Relaxed crystal structures

Cu3ScSe3 (R-3), relaxed in HSE06:
{"group": "R-3", "cell": {"a": 6.88, "c": 19.296}, "sites": [["Cu", "18f", 0.0001, 0.3434, 0.1274], ["Sc", "6c", 0, 0, 0.3334], ["Se", "18f", 0.0017, 0.3352, 0.9229]]}

CuScTe2 (Cc), relaxed in HSE06:
{"group": "Cc", "cell": {"a": 8.431, "b": 8.407, "c": 7.39, "beta": 125.74}, "sites": [["Sc", "4a", 0.016, 0.8612, 0], ["Cu", "4a", 0.8709, 0.8416, 0.2627], ["Te", "4a", 0.254, 0.8914, 0.4843], ["Te", "4a", 0.7608, 0.1122, 0.0188]]}

Cu3BeScTe4 (P-43m), relaxed in r2SCAN:
{"group": "P-43m", "cell": {"a": 5.98}, "sites": [["Sc", "1a", 0, 0, 0], ["Be", "1b", 0.5, 0.5, 0.5], ["Cu", "3d", 0.5, 0, 0], ["Te", "4e", 0.2634, 0.2634, 0.2634]]}

Cu2ScIrS4 (Pm), relaxed in r2SCAN:
{"group": "Pm", "cell": {"a": 6.026, "b": 3.675, "c": 6.127, "beta": 91.93}, "sites": [["Sc", "1a", 0, 0, 0], ["Ir", "1b", 0.5378, 0.5, -0.01], ["Cu", "1a", 0.3175, 0, 0.4443], ["Cu", "1b", 0.8692, 0.5, 0.3983], ["S", "1a", 0.3733, 0, 0.7993], ["S", "1b", 0.8488, 0.5, 0.7585], ["S", "1a", 0.6685, 0, 0.2399], ["S", "1b", 0.2176, 0.5, 0.2399]]}

CuScTe2 (Fd-3m), relaxed in HSE06:
{"group": "Fd-3m", "origin": 2, "cell": {"a": 12.188}, "sites": [["Cu", "8a", 0.125, 0.125, 0.125], ["Cu", "8b", 0.375, 0.375, 0.375], ["Sc", "16d", 0.5, 0.5, 0.5], ["Te", "32e", 0.2528, 0.2528, 0.2528]]}

CuScTe2 (P21/m), relaxed in HSE06:
{"group": "P2_1/m", "cell": {"a": 7.279, "b": 4.175, "c": 7.362, "beta": 109.56}, "sites": [["Sc", "2e", 0.7149, 0.75, 0.9823], ["Cu", "2e", 0.8956, 0.75, 0.4009], ["Te", "2e", 0.5101, 0.75, 0.258], ["Te", "2e", 0.9938, 0.25, 0.2228]]}

CuScTeS (P21/m), relaxed in r2SCAN:
{"group": "P2_1/m", "cell": {"a": 6.973, "b": 4, "c": 7.466, "beta": 114.77}, "sites": [["Sc", "2e", 0.6941, 0.75, 0.9676], ["Cu", "2e", 0.8882, 0.75, 0.3915], ["S", "2e", 0.5244, 0.75, 0.2114], ["Te", "2e", 0.0188, 0.25, 0.236]]}

YCu2ScTe4 (P2/m), relaxed in HSE06:
{"group": "P2/m", "cell": {"a": 7.437, "b": 4.253, "c": 7.477, "beta": 106.87}, "sites": [["Sc", "1a", 0, 0, 0], ["Y", "1e", 0.5, 0.5, 0], ["Cu", "2m", 0.1241, 0, 0.3986], ["Te", "2m", 0.7479, 0, 0.2406], ["Te", "2n", 0.2326, 0.5, 0.245]]}

CuScS2 (P21/m), relaxed in r2SCAN:
{"group": "P2_1/m", "cell": {"a": 6.466, "b": 3.741, "c": 6.549, "beta": 107.98}, "sites": [["Sc", "2e", 0.7241, 0.75, 0.9659], ["Cu", "2e", 0.8677, 0.75, 0.4163], ["S", "2e", 0.505, 0.75, 0.2409], ["S", "2e", 0.977, 0.25, 0.223]]}

CuScTeSe (P21/m), relaxed in HSE06:
{"group": "P2_1/m", "cell": {"a": 7.09, "b": 4.08, "c": 7.394, "beta": 111.77}, "sites": [["Sc", "2e", 0.7022, 0.75, 0.9742], ["Cu", "2e", 0.8907, 0.75, 0.3972], ["Se", "2e", 0.5143, 0.75, 0.2279], ["Te", "2e", 0.003, 0.25, 0.2264]]}
